Relaxed structures from a DFT study of HfCl4 adsorbed on TiN(111), with a full layer of O in the places of the next N

They can include metastable forms and reference structures, such as a clean host or a free molecule. Learned potentials proposed many of the starting structures, and made any amorphous part.

A slab (Cl4HfN36O24Ti48), relaxed in r2SCAN+rVV10 with the first 48 atoms held:
113
Lattice="10.3475 0 0 -5.1737 8.9612 0 0 0 30" pbc="T T F"
O 1.725 0 5
O 6.898 0 5
O -0.862 1.494 5
O 4.311 1.494 5
O 1.725 2.987 5
O 6.898 2.987 5
O -0.862 4.481 5
O 4.311 4.481 5
O -3.449 5.974 5
O 1.725 5.974 5
O -0.862 7.468 5
O 4.311 7.468 5
Ti 3.449 0 5.95
Ti 8.623 0 5.95
Ti 0.862 1.494 5.95
Ti 6.036 1.494 5.95
Ti -1.725 2.987 5.95
Ti 3.449 2.987 5.95
Ti 0.862 4.481 5.95
Ti 6.036 4.481 5.95
Ti -1.725 5.974 5.95
Ti 3.449 5.974 5.95
Ti -4.311 7.468 5.95
Ti 0.862 7.468 5.95
N 0 0 7.17
N 5.174 0 7.17
N 2.587 1.494 7.17
N 7.761 1.494 7.17
N 0 2.987 7.17
N 5.174 2.987 7.17
N -2.587 4.481 7.17
N 2.587 4.481 7.17
N 0 5.974 7.17
N 5.174 5.974 7.17
N -2.587 7.468 7.17
N 2.587 7.468 7.17
Ti 1.725 0 8.389
Ti 6.898 0 8.389
Ti -0.862 1.494 8.389
Ti 4.311 1.494 8.389
Ti 1.725 2.987 8.389
Ti 6.898 2.987 8.389
Ti -0.862 4.481 8.389
Ti 4.311 4.481 8.389
Ti -3.449 5.974 8.389
Ti 1.725 5.974 8.389
Ti -0.862 7.468 8.389
Ti 4.311 7.468 8.389
N 3.45 0.001 9.61
N 8.625 0.001 9.609
N 0.863 1.496 9.61
N 6.036 1.494 9.61
N -1.724 2.989 9.609
N 3.449 2.988 9.609
N 0.863 4.483 9.609
N 6.037 4.482 9.61
N -1.724 5.976 9.61
N 3.451 5.976 9.609
N -4.31 7.469 9.609
N 0.864 7.469 9.609
Ti 0.003 0.001 10.82
Ti 5.174 0.002 10.821
Ti 2.588 1.495 10.82
Ti 7.762 1.496 10.816
Ti 0 2.992 10.818
Ti 5.174 2.988 10.817
Ti -2.585 4.484 10.821
Ti 2.588 4.483 10.815
Ti 0 5.978 10.822
Ti 5.177 5.978 10.82
Ti -2.586 7.47 10.823
Ti 2.59 7.47 10.819
N 1.726 0.002 12.061
N 6.901 0.003 12.057
N -0.862 1.497 12.057
N 4.313 1.497 12.059
N 1.726 2.99 12.057
N 6.9 2.988 12.057
N -0.861 4.482 12.059
N 4.312 4.482 12.057
N -3.448 5.977 12.061
N 1.727 5.976 12.057
N -0.861 7.47 12.061
N 4.313 7.47 12.059
Ti 3.456 0.01 13.297
Ti 8.629 0.011 13.302
Ti 0.871 1.503 13.302
Ti 6.043 1.506 13.301
Ti -1.716 3.001 13.307
Ti 3.458 2.998 13.307
Ti 0.868 4.493 13.301
Ti 6.045 4.495 13.302
Ti -1.717 5.987 13.296
Ti 3.456 5.987 13.303
Ti -4.303 7.479 13.301
Ti 0.866 7.48 13.305
O -0.001 0.008 14.223
O 5.181 0.001 14.224
O 2.584 1.501 14.223
O 7.762 1.496 14.226
O 0.001 2.988 14.228
O 5.174 2.988 14.227
O 2.588 4.481 14.226
O 7.757 4.476 14.224
O 0.008 5.977 14.224
O 5.171 5.97 14.223
O -2.587 7.469 14.25
O 2.589 7.469 14.227
Cl 3.684 0.407 17.147
Cl -1.481 5.567 17.147
Cl 5.568 7.46 17.161
Hf -2.581 7.465 17.85
Cl -2.575 7.466 20.147

A slab (Cl4HfN36O24Ti48), relaxed in r2SCAN+rVV10 with the first 48 atoms held:
113
Lattice="10.3475 0 0 -5.1737 8.9612 0 0 0 30" pbc="T T F"
O 1.725 0 5
O 6.898 0 5
O -0.862 1.494 5
O 4.311 1.494 5
O 1.725 2.987 5
O 6.898 2.987 5
O -0.862 4.481 5
O 4.311 4.481 5
O -3.449 5.974 5
O 1.725 5.974 5
O -0.862 7.468 5
O 4.311 7.468 5
Ti 3.449 0 5.95
Ti 8.623 0 5.95
Ti 0.862 1.494 5.95
Ti 6.036 1.494 5.95
Ti -1.725 2.987 5.95
Ti 3.449 2.987 5.95
Ti 0.862 4.481 5.95
Ti 6.036 4.481 5.95
Ti -1.725 5.974 5.95
Ti 3.449 5.974 5.95
Ti -4.311 7.468 5.95
Ti 0.862 7.468 5.95
N 0 0 7.17
N 5.174 0 7.17
N 2.587 1.494 7.17
N 7.761 1.494 7.17
N 0 2.987 7.17
N 5.174 2.987 7.17
N -2.587 4.481 7.17
N 2.587 4.481 7.17
N 0 5.974 7.17
N 5.174 5.974 7.17
N -2.587 7.468 7.17
N 2.587 7.468 7.17
Ti 1.725 0 8.389
Ti 6.898 0 8.389
Ti -0.862 1.494 8.389
Ti 4.311 1.494 8.389
Ti 1.725 2.987 8.389
Ti 6.898 2.987 8.389
Ti -0.862 4.481 8.389
Ti 4.311 4.481 8.389
Ti -3.449 5.974 8.389
Ti 1.725 5.974 8.389
Ti -0.862 7.468 8.389
Ti 4.311 7.468 8.389
N 3.45 0.001 9.609
N 8.624 0.002 9.609
N 0.863 1.495 9.609
N 6.036 1.495 9.609
N -1.724 2.989 9.609
N 3.45 2.988 9.609
N 0.864 4.482 9.609
N 6.037 4.482 9.609
N -1.724 5.976 9.609
N 3.451 5.976 9.609
N -4.311 7.469 9.609
N 0.864 7.469 9.61
Ti 0.002 0.003 10.819
Ti 5.175 0.002 10.819
Ti 2.587 1.495 10.819
Ti 7.761 1.497 10.819
Ti 0.001 2.991 10.819
Ti 5.176 2.99 10.819
Ti -2.586 4.484 10.821
Ti 2.59 4.483 10.819
Ti 0.001 5.977 10.819
Ti 5.175 5.977 10.821
Ti -2.585 7.47 10.82
Ti 2.59 7.47 10.819
N 1.726 0.003 12.058
N 6.9 0.003 12.058
N -0.862 1.497 12.058
N 4.312 1.494 12.058
N 1.726 2.989 12.058
N 6.9 2.989 12.059
N -0.861 4.483 12.059
N 4.312 4.483 12.059
N -3.448 5.976 12.059
N 1.727 5.976 12.058
N -0.861 7.471 12.059
N 4.312 7.47 12.059
Ti 3.455 0.01 13.305
Ti 8.629 0.011 13.303
Ti 0.87 1.505 13.304
Ti 6.044 1.505 13.304
Ti -1.719 3.001 13.304
Ti 3.456 2.999 13.302
Ti 0.869 4.492 13.303
Ti 6.043 4.491 13.298
Ti -1.717 5.986 13.299
Ti 3.458 5.986 13.307
Ti -4.305 7.48 13.297
Ti 0.869 7.48 13.302
O -0.002 0.007 14.221
O 5.175 0.001 14.228
O 2.587 1.495 14.228
O 7.761 1.495 14.229
O 0.002 2.989 14.228
O 5.171 2.983 14.222
O -2.586 4.485 14.231
O 2.588 4.482 14.228
O 0.007 5.975 14.221
O 5.177 5.975 14.231
O -2.588 7.467 14.231
O 2.588 7.47 14.228
Cl 5.867 4.087 17.186
Cl -1.255 6.058 17.196
Cl 5.773 7.863 17.192
Hf -3.438 6.002 17.928
Cl -3.444 5.999 20.226

A slab (Cl4HfN36O24Ti48), relaxed in r2SCAN+rVV10 with the first 48 atoms held:
113
Lattice="10.3475 0 0 -5.1737 8.9612 0 0 0 30" pbc="T T F"
O 1.725 0 5
O 6.898 0 5
O -0.862 1.494 5
O 4.311 1.494 5
O 1.725 2.987 5
O 6.898 2.987 5
O -0.862 4.481 5
O 4.311 4.481 5
O -3.449 5.974 5
O 1.725 5.974 5
O -0.862 7.468 5
O 4.311 7.468 5
Ti 3.449 0 5.95
Ti 8.623 0 5.95
Ti 0.862 1.494 5.95
Ti 6.036 1.494 5.95
Ti -1.725 2.987 5.95
Ti 3.449 2.987 5.95
Ti 0.862 4.481 5.95
Ti 6.036 4.481 5.95
Ti -1.725 5.974 5.95
Ti 3.449 5.974 5.95
Ti -4.311 7.468 5.95
Ti 0.862 7.468 5.95
N 0 0 7.17
N 5.174 0 7.17
N 2.587 1.494 7.17
N 7.761 1.494 7.17
N 0 2.987 7.17
N 5.174 2.987 7.17
N -2.587 4.481 7.17
N 2.587 4.481 7.17
N 0 5.974 7.17
N 5.174 5.974 7.17
N -2.587 7.468 7.17
N 2.587 7.468 7.17
Ti 1.725 0 8.389
Ti 6.898 0 8.389
Ti -0.862 1.494 8.389
Ti 4.311 1.494 8.389
Ti 1.725 2.987 8.389
Ti 6.898 2.987 8.389
Ti -0.862 4.481 8.389
Ti 4.311 4.481 8.389
Ti -3.449 5.974 8.389
Ti 1.725 5.974 8.389
Ti -0.862 7.468 8.389
Ti 4.311 7.468 8.389
N 3.45 0.002 9.609
N 8.624 0.002 9.61
N 0.863 1.495 9.609
N 6.037 1.495 9.609
N -1.724 2.989 9.609
N 3.45 2.989 9.609
N 0.863 4.482 9.61
N 6.037 4.482 9.61
N -1.724 5.976 9.609
N 3.45 5.976 9.61
N -4.311 7.469 9.608
N 0.863 7.469 9.609
Ti 0.004 0.002 10.821
Ti 5.176 0.002 10.819
Ti 2.588 1.497 10.82
Ti 7.761 1.497 10.818
Ti 0.001 2.988 10.818
Ti 5.174 2.988 10.82
Ti -2.584 4.483 10.819
Ti 2.59 4.482 10.818
Ti 0 5.979 10.821
Ti 5.175 5.978 10.819
Ti -2.586 7.469 10.82
Ti 2.587 7.469 10.818
N 1.723 0.003 12.057
N 6.899 0.002 12.059
N -0.862 1.497 12.058
N 4.314 1.499 12.057
N 1.727 2.989 12.059
N 6.901 2.989 12.058
N -0.861 4.482 12.059
N 4.312 4.484 12.059
N -3.447 5.978 12.059
N 1.727 5.977 12.058
N -0.859 7.468 12.057
N 4.312 7.469 12.059
Ti 3.456 0.011 13.277
Ti 8.627 0.012 13.299
Ti 0.872 1.504 13.306
Ti 6.041 1.504 13.306
Ti -1.717 2.999 13.306
Ti 3.456 2.997 13.308
Ti 0.871 4.49 13.299
Ti 6.045 4.495 13.299
Ti -1.718 5.989 13.306
Ti 3.456 5.987 13.305
Ti -4.302 7.481 13.307
Ti 0.867 7.482 13.308
O 5.173 0.002 14.23
O 10.344 0.001 14.223
O 2.589 1.494 14.23
O 7.76 1.496 14.228
O 0.001 2.987 14.229
O 5.177 2.993 14.222
O -2.585 4.482 14.228
O 2.589 4.481 14.228
O 0.003 5.971 14.222
O 5.175 5.977 14.229
O -2.585 7.47 14.23
O 2.586 7.468 14.229
Cl 4.543 1.896 17.198
Cl -0.61 7.082 17.198
Cl -3.89 8.952 17.198
Hf 3.464 0.003 17.939
Cl 3.465 0.003 20.238

A slab (Cl4HfN36O24Ti48), relaxed in r2SCAN+rVV10 with the first 48 atoms held:
113
Lattice="10.3475 0 0 -5.1737 8.9612 0 0 0 30" pbc="T T F"
O 1.725 0 5
O 6.898 0 5
O -0.862 1.494 5
O 4.311 1.494 5
O 1.725 2.987 5
O 6.898 2.987 5
O -0.862 4.481 5
O 4.311 4.481 5
O -3.449 5.974 5
O 1.725 5.974 5
O -0.862 7.468 5
O 4.311 7.468 5
Ti 3.449 0 5.95
Ti 8.623 0 5.95
Ti 0.862 1.494 5.95
Ti 6.036 1.494 5.95
Ti -1.725 2.987 5.95
Ti 3.449 2.987 5.95
Ti 0.862 4.481 5.95
Ti 6.036 4.481 5.95
Ti -1.725 5.974 5.95
Ti 3.449 5.974 5.95
Ti -4.311 7.468 5.95
Ti 0.862 7.468 5.95
N 0 0 7.17
N 5.174 0 7.17
N 2.587 1.494 7.17
N 7.761 1.494 7.17
N 0 2.987 7.17
N 5.174 2.987 7.17
N -2.587 4.481 7.17
N 2.587 4.481 7.17
N 0 5.974 7.17
N 5.174 5.974 7.17
N -2.587 7.468 7.17
N 2.587 7.468 7.17
Ti 1.725 0 8.389
Ti 6.898 0 8.389
Ti -0.862 1.494 8.389
Ti 4.311 1.494 8.389
Ti 1.725 2.987 8.389
Ti 6.898 2.987 8.389
Ti -0.862 4.481 8.389
Ti 4.311 4.481 8.389
Ti -3.449 5.974 8.389
Ti 1.725 5.974 8.389
Ti -0.862 7.468 8.389
Ti 4.311 7.468 8.389
N 3.449 0.002 9.618
N 8.624 0.003 9.62
N 0.868 1.476 9.599
N 6.041 1.513 9.599
N -1.726 2.987 9.618
N 3.45 2.99 9.618
N 0.856 4.481 9.613
N 6.045 4.482 9.61
N -1.722 5.976 9.603
N 3.436 5.975 9.59
N -4.302 7.47 9.61
N 0.853 7.469 9.615
Ti 5.202 0.044 10.795
Ti 2.572 1.491 10.839
Ti 7.746 1.503 10.838
Ti 0.031 2.95 10.797
Ti 5.192 3.003 10.846
Ti 2.572 4.504 10.819
Ti 5.129 5.975 10.785
Ti 2.571 7.448 10.809
Ti -5.156 8.952 10.849
Ti -2.547 4.524 10.87
Ti -0.054 5.977 10.87
Ti -2.547 7.431 10.866
N -0.841 4.442 12.018
N 4.312 4.473 12.049
N 1.719 5.977 12.039
N 6.842 5.977 11.998
N -0.841 7.511 12.019
N 4.312 7.481 12.047
N 1.729 0.008 12.066
N 6.901 0.005 12.066
N -0.85 1.487 12.073
N 4.326 1.502 12.072
N 1.726 2.984 12.072
N 6.904 2.983 12.068
Ti -1.703 3.032 13.226
Ti 0.82 4.474 13.178
Ti 6.089 4.529 13.228
Ti 3.536 5.983 13.219
Ti -4.251 7.434 13.231
Ti 0.82 7.483 13.177
Ti -1.703 8.93 13.227
Ti 3.448 3.015 13.318
Ti 3.46 8.955 13.325
Ti 0.865 1.5 13.413
Ti 6.03 1.51 13.425
O 5.179 0.007 14.221
O 2.582 1.508 14.225
O 7.751 1.474 14.226
O -0.001 2.983 14.224
O 5.176 3.002 14.227
O 5.202 5.976 14.201
O 5.176 8.945 14.223
O -2.55 4.518 14.329
O 2.555 4.602 14.329
O -2.55 7.436 14.33
O 2.555 7.351 14.327
O 0.126 5.977 14.487
Ti -1.71 5.977 15.039
Hf 1.963 5.977 15.997
Cl 0.898 4.182 17.055
Cl -2.218 5.98 17.149
Cl 4.016 5.971 17.062
Cl 0.907 7.776 17.055

A slab (Cl4HfN36O24Ti48), relaxed in rev-vdW-DF2 with the first 48 atoms held:
113
Lattice="10.362 0 0 -5.181 8.9737 0 0 0 30.042" pbc="T T F"
O 1.727 0 5.007
O 6.908 0 5.007
O -0.863 1.496 5.007
O 4.317 1.496 5.007
O 1.727 2.991 5.007
O 6.908 2.991 5.007
O -0.863 4.487 5.007
O 4.317 4.487 5.007
O -3.454 5.982 5.007
O 1.727 5.982 5.007
O -0.863 7.479 5.007
O 4.317 7.479 5.007
Ti 3.454 0 5.958
Ti 8.635 0 5.958
Ti 0.863 1.496 5.958
Ti 6.045 1.496 5.958
Ti -1.727 2.991 5.958
Ti 3.454 2.991 5.958
Ti 0.863 4.487 5.958
Ti 6.045 4.487 5.958
Ti -1.727 5.982 5.958
Ti 3.454 5.982 5.958
Ti -4.317 7.479 5.958
Ti 0.863 7.479 5.958
N 0 0 7.18
N 5.181 0 7.18
N 2.591 1.496 7.18
N 7.772 1.496 7.18
N 0 2.991 7.18
N 5.181 2.991 7.18
N -2.591 4.487 7.18
N 2.591 4.487 7.18
N 0 5.982 7.18
N 5.181 5.982 7.18
N -2.591 7.479 7.18
N 2.591 7.479 7.18
Ti 1.727 0 8.401
Ti 6.908 0 8.401
Ti -0.863 1.496 8.401
Ti 4.317 1.496 8.401
Ti 1.727 2.991 8.401
Ti 6.908 2.991 8.401
Ti -0.863 4.487 8.401
Ti 4.317 4.487 8.401
Ti -3.454 5.982 8.401
Ti 1.727 5.982 8.401
Ti -0.863 7.479 8.401
Ti 4.317 7.479 8.401
N 3.455 0.001 9.622
N 8.636 0.002 9.622
N 0.864 1.498 9.622
N 6.045 1.497 9.622
N -1.726 2.993 9.622
N 3.454 2.992 9.622
N 0.864 4.489 9.622
N 6.045 4.488 9.622
N -1.726 5.984 9.622
N 3.455 5.984 9.622
N -4.316 7.48 9.622
N 0.865 7.479 9.622
Ti 0.003 0.002 10.835
Ti 5.182 0.002 10.835
Ti 2.592 1.497 10.835
Ti 7.773 1.498 10.832
Ti 0.001 2.995 10.834
Ti 5.182 2.993 10.833
Ti -2.589 4.49 10.836
Ti 2.592 4.489 10.832
Ti 0 5.986 10.836
Ti 5.184 5.986 10.835
Ti -2.589 7.481 10.838
Ti 2.593 7.481 10.834
N 1.728 0.002 12.074
N 6.91 0.002 12.072
N -0.863 1.499 12.072
N 4.319 1.499 12.073
N 1.729 2.994 12.072
N 6.909 2.993 12.072
N -0.862 4.488 12.073
N 4.318 4.488 12.072
N -3.453 5.985 12.074
N 1.729 5.984 12.072
N -0.862 7.481 12.074
N 4.318 7.48 12.073
Ti 3.459 0.008 13.313
Ti 8.642 0.01 13.32
Ti 0.871 1.504 13.32
Ti 6.05 1.506 13.32
Ti -1.72 3.003 13.323
Ti 3.461 3.001 13.323
Ti 0.868 4.499 13.32
Ti 6.052 4.5 13.319
Ti -1.722 5.995 13.312
Ti 3.461 5.994 13.32
Ti -4.31 7.489 13.315
Ti 0.867 7.489 13.321
O 0 0.005 14.251
O 5.186 0.001 14.252
O 2.589 1.5 14.252
O 7.773 1.497 14.254
O 0 2.993 14.255
O 5.181 2.992 14.255
O 2.592 4.488 14.254
O 7.769 4.484 14.252
O 0.005 5.985 14.252
O 5.18 5.98 14.252
O -2.59 7.48 14.271
O 2.592 7.48 14.255
Cl 3.718 0.393 17.257
Cl -1.509 5.564 17.257
Cl 5.582 7.505 17.254
Hf -2.585 7.479 17.98
Cl -2.587 7.478 20.287

A slab (Cl4HfN36O24Ti48), relaxed in vdW-DF2 with the first 48 atoms held:
113
Lattice="10.6041 0 0 -5.3021 9.1834 0 0 0 30.744" pbc="T T F"
O 1.768 0 5.124
O 7.069 0 5.124
O -0.883 1.531 5.124
O 4.418 1.531 5.124
O 1.768 3.061 5.124
O 7.069 3.061 5.124
O -0.883 4.592 5.124
O 4.418 4.592 5.124
O -3.535 6.122 5.124
O 1.768 6.122 5.124
O -0.883 7.653 5.124
O 4.418 7.653 5.124
Ti 3.534 0 6.098
Ti 8.837 0 6.098
Ti 0.883 1.531 6.098
Ti 6.186 1.531 6.098
Ti -1.768 3.061 6.098
Ti 3.534 3.061 6.098
Ti 0.883 4.592 6.098
Ti 6.186 4.592 6.098
Ti -1.768 6.122 6.098
Ti 3.534 6.122 6.098
Ti -4.418 7.653 6.098
Ti 0.883 7.653 6.098
N 0 0 7.348
N 5.302 0 7.348
N 2.651 1.531 7.348
N 7.953 1.531 7.348
N 0 3.061 7.348
N 5.302 3.061 7.348
N -2.651 4.592 7.348
N 2.651 4.592 7.348
N 0 6.122 7.348
N 5.302 6.122 7.348
N -2.651 7.653 7.348
N 2.651 7.653 7.348
Ti 1.768 0 8.597
Ti 7.069 0 8.597
Ti -0.883 1.531 8.597
Ti 4.418 1.531 8.597
Ti 1.768 3.061 8.597
Ti 7.069 3.061 8.597
Ti -0.883 4.592 8.597
Ti 4.418 4.592 8.597
Ti -3.535 6.122 8.597
Ti 1.768 6.122 8.597
Ti -0.883 7.653 8.597
Ti 4.418 7.653 8.597
N 3.535 0.001 9.847
N 8.838 0.001 9.847
N 0.884 1.532 9.847
N 6.186 1.531 9.847
N -1.767 3.063 9.846
N 3.535 3.062 9.846
N 0.884 4.593 9.847
N 6.186 4.592 9.847
N -1.767 6.124 9.847
N 3.536 6.123 9.847
N -4.418 7.654 9.846
N 0.885 7.654 9.846
Ti 0.002 0 11.087
Ti 5.302 -0.001 11.086
Ti 2.651 1.531 11.086
Ti 7.954 1.532 11.081
Ti -0.002 3.064 11.084
Ti 5.301 3.06 11.084
Ti -2.651 4.593 11.088
Ti 2.652 4.592 11.08
Ti 0 6.125 11.087
Ti 5.304 6.123 11.087
Ti -2.651 7.654 11.088
Ti 2.653 7.653 11.084
N 7.072 0.002 12.349
N -0.884 1.534 12.349
N 4.42 1.535 12.349
N 1.769 3.065 12.349
N 7.07 3.062 12.349
N 4.419 4.593 12.349
N 1.77 6.124 12.349
N 1.768 0.003 12.351
N -0.882 4.592 12.35
N -3.534 6.125 12.352
N -0.881 7.656 12.351
N 4.418 7.655 12.35
Ti 3.542 0.012 13.624
Ti 8.848 0.015 13.638
Ti 0.897 1.542 13.64
Ti 6.195 1.548 13.638
Ti -1.755 3.079 13.644
Ti 3.546 3.078 13.644
Ti 0.891 4.609 13.637
Ti 6.198 4.614 13.64
Ti -1.761 6.141 13.624
Ti 3.544 6.142 13.639
Ti -4.405 7.668 13.629
Ti 0.887 7.671 13.646
O -0.001 0.009 14.557
O 5.311 0.003 14.557
O 2.65 1.54 14.557
O 7.955 1.533 14.56
O 0.002 3.064 14.561
O 5.303 3.063 14.561
O 2.652 4.593 14.56
O 7.951 4.587 14.559
O 0.009 6.127 14.557
O 5.3 6.119 14.559
O -2.649 7.657 14.579
O 2.652 7.656 14.561
Cl 3.797 0.435 17.59
Cl -1.507 5.755 17.594
Cl 5.752 7.689 17.596
Hf -2.621 7.688 18.33
Cl -2.617 7.692 20.674

A slab (Cl4HfN36O24Ti48), relaxed in rev-vdW-DF2 with the first 48 atoms held:
113
Lattice="10.362 0 0 -5.181 8.9737 0 0 0 30.042" pbc="T T F"
O 1.727 0 5.007
O 6.908 0 5.007
O -0.863 1.496 5.007
O 4.317 1.496 5.007
O 1.727 2.991 5.007
O 6.908 2.991 5.007
O -0.863 4.487 5.007
O 4.317 4.487 5.007
O -3.454 5.982 5.007
O 1.727 5.982 5.007
O -0.863 7.479 5.007
O 4.317 7.479 5.007
Ti 3.454 0 5.958
Ti 8.635 0 5.958
Ti 0.863 1.496 5.958
Ti 6.045 1.496 5.958
Ti -1.727 2.991 5.958
Ti 3.454 2.991 5.958
Ti 0.863 4.487 5.958
Ti 6.045 4.487 5.958
Ti -1.727 5.982 5.958
Ti 3.454 5.982 5.958
Ti -4.317 7.479 5.958
Ti 0.863 7.479 5.958
N 0 0 7.18
N 5.181 0 7.18
N 2.591 1.496 7.18
N 7.772 1.496 7.18
N 0 2.991 7.18
N 5.181 2.991 7.18
N -2.591 4.487 7.18
N 2.591 4.487 7.18
N 0 5.982 7.18
N 5.181 5.982 7.18
N -2.591 7.479 7.18
N 2.591 7.479 7.18
Ti 1.727 0 8.401
Ti 6.908 0 8.401
Ti -0.863 1.496 8.401
Ti 4.317 1.496 8.401
Ti 1.727 2.991 8.401
Ti 6.908 2.991 8.401
Ti -0.863 4.487 8.401
Ti 4.317 4.487 8.401
Ti -3.454 5.982 8.401
Ti 1.727 5.982 8.401
Ti -0.863 7.479 8.401
Ti 4.317 7.479 8.401
N 3.454 0.002 9.631
N 8.636 0.003 9.632
N 0.869 1.48 9.612
N 6.05 1.515 9.613
N -1.728 2.992 9.632
N 3.455 2.994 9.63
N 0.857 4.489 9.626
N 6.053 4.488 9.623
N -1.724 5.984 9.617
N 3.44 5.984 9.603
N -4.308 7.48 9.623
N 0.855 7.479 9.628
Ti 5.207 0.041 10.81
Ti 0.029 2.957 10.812
Ti 2.577 4.508 10.835
Ti 5.139 5.983 10.797
Ti 2.576 7.461 10.827
Ti 2.578 1.495 10.853
Ti 7.76 1.504 10.852
Ti 5.197 3.005 10.859
Ti -2.554 4.527 10.882
Ti -0.048 5.986 10.883
Ti -2.554 7.446 10.878
Ti -5.166 8.967 10.861
N -0.844 4.452 12.037
N 6.857 5.986 12.016
N -0.845 7.517 12.038
N 1.731 0.009 12.08
N 6.91 0.005 12.082
N -0.853 1.49 12.088
N 4.33 1.504 12.087
N 1.728 2.989 12.087
N 6.913 2.987 12.082
N 4.32 4.478 12.061
N 1.721 5.985 12.054
N 4.32 7.493 12.06
Ti -1.704 3.034 13.245
Ti 0.821 4.481 13.2
Ti 6.092 4.536 13.244
Ti 3.533 5.991 13.226
Ti -4.264 7.443 13.246
Ti 0.822 7.494 13.199
Ti -1.703 8.945 13.245
Ti 3.452 3.018 13.339
Ti 3.464 8.967 13.346
Ti 0.866 1.501 13.421
Ti 6.039 1.513 13.432
O 5.185 0.004 14.249
O 5.207 5.985 14.225
O 2.587 1.511 14.253
O 7.763 1.476 14.254
O -0.001 2.99 14.252
O 5.182 3.007 14.255
O 5.182 8.958 14.251
O -2.559 4.52 14.354
O 2.564 4.604 14.354
O 2.564 7.365 14.352
O -2.559 7.451 14.354
O 0.128 5.985 14.518
Ti -1.714 5.986 15.062
Hf 1.994 5.984 16.043
Cl 0.943 4.181 17.112
Cl 4.06 5.977 17.099
Cl 0.953 7.792 17.113
Cl -2.193 5.991 17.186

A slab (Cl4HfN36O24Ti48), relaxed in vdW-DF2 with the first 48 atoms held:
113
Lattice="10.6041 0 0 -5.3021 9.1834 0 0 0 30.744" pbc="T T F"
O 1.768 0 5.124
O 7.069 0 5.124
O -0.883 1.531 5.124
O 4.418 1.531 5.124
O 1.768 3.061 5.124
O 7.069 3.061 5.124
O -0.883 4.592 5.124
O 4.418 4.592 5.124
O -3.535 6.122 5.124
O 1.768 6.122 5.124
O -0.883 7.653 5.124
O 4.418 7.653 5.124
Ti 3.534 0 6.098
Ti 8.837 0 6.098
Ti 0.883 1.531 6.098
Ti 6.186 1.531 6.098
Ti -1.768 3.061 6.098
Ti 3.534 3.061 6.098
Ti 0.883 4.592 6.098
Ti 6.186 4.592 6.098
Ti -1.768 6.122 6.098
Ti 3.534 6.122 6.098
Ti -4.418 7.653 6.098
Ti 0.883 7.653 6.098
N 0 0 7.348
N 5.302 0 7.348
N 2.651 1.531 7.348
N 7.953 1.531 7.348
N 0 3.061 7.348
N 5.302 3.061 7.348
N -2.651 4.592 7.348
N 2.651 4.592 7.348
N 0 6.122 7.348
N 5.302 6.122 7.348
N -2.651 7.653 7.348
N 2.651 7.653 7.348
Ti 1.768 0 8.597
Ti 7.069 0 8.597
Ti -0.883 1.531 8.597
Ti 4.418 1.531 8.597
Ti 1.768 3.061 8.597
Ti 7.069 3.061 8.597
Ti -0.883 4.592 8.597
Ti 4.418 4.592 8.597
Ti -3.535 6.122 8.597
Ti 1.768 6.122 8.597
Ti -0.883 7.653 8.597
Ti 4.418 7.653 8.597
N 0.889 1.512 9.835
N 6.19 1.552 9.835
N 0.877 4.59 9.849
N 6.193 4.592 9.846
N -1.765 6.124 9.835
N 3.522 6.124 9.821
N -4.41 7.655 9.846
N 0.875 7.656 9.85
N 3.535 0.004 9.855
N 8.838 0.002 9.86
N 3.535 3.063 9.859
N 8.836 3.058 9.856
Ti 5.25 6.122 11.046
Ti 5.338 0.054 11.065
Ti 2.63 1.526 11.11
Ti 7.931 1.54 11.109
Ti 0.036 3.014 11.065
Ti 5.322 3.073 11.122
Ti -2.602 4.646 11.142
Ti 2.631 4.624 11.078
Ti -0.07 6.125 11.147
Ti -2.602 7.606 11.139
Ti 2.629 7.625 11.071
Ti -5.281 9.177 11.126
N -0.856 4.544 12.302
N 4.415 4.588 12.341
N 1.757 6.124 12.327
N 7.006 6.125 12.281
N -0.856 7.705 12.303
N 4.416 7.662 12.34
N 1.775 0.008 12.362
N 7.071 0 12.361
N -0.868 1.525 12.367
N 4.437 1.539 12.367
N 1.768 3.062 12.367
N 7.078 3.058 12.363
Ti -1.748 3.112 13.539
Ti 0.838 4.595 13.497
Ti 6.262 4.644 13.549
Ti 0.838 7.659 13.497
Ti -1.747 9.144 13.538
Ti 3.527 3.101 13.642
Ti 3.648 6.131 13.558
Ti -4.336 7.614 13.55
Ti 3.536 9.165 13.644
Ti 0.88 1.534 13.82
Ti 6.173 1.545 13.825
O 5.335 6.125 14.532
O 5.311 0.011 14.565
O 7.936 1.509 14.566
O 2.637 1.55 14.566
O 0.004 3.053 14.568
O 5.308 3.074 14.569
O -5.296 9.173 14.564
O -2.604 4.639 14.671
O 2.623 4.731 14.668
O 2.622 7.518 14.666
O -2.604 7.611 14.672
O 0.111 6.125 14.849
Ti -1.752 6.125 15.409
Hf 2.062 6.126 16.419
Cl 1.018 4.285 17.512
Cl 4.17 6.128 17.473
Cl 1.016 7.965 17.511
Cl -2.205 6.124 17.572
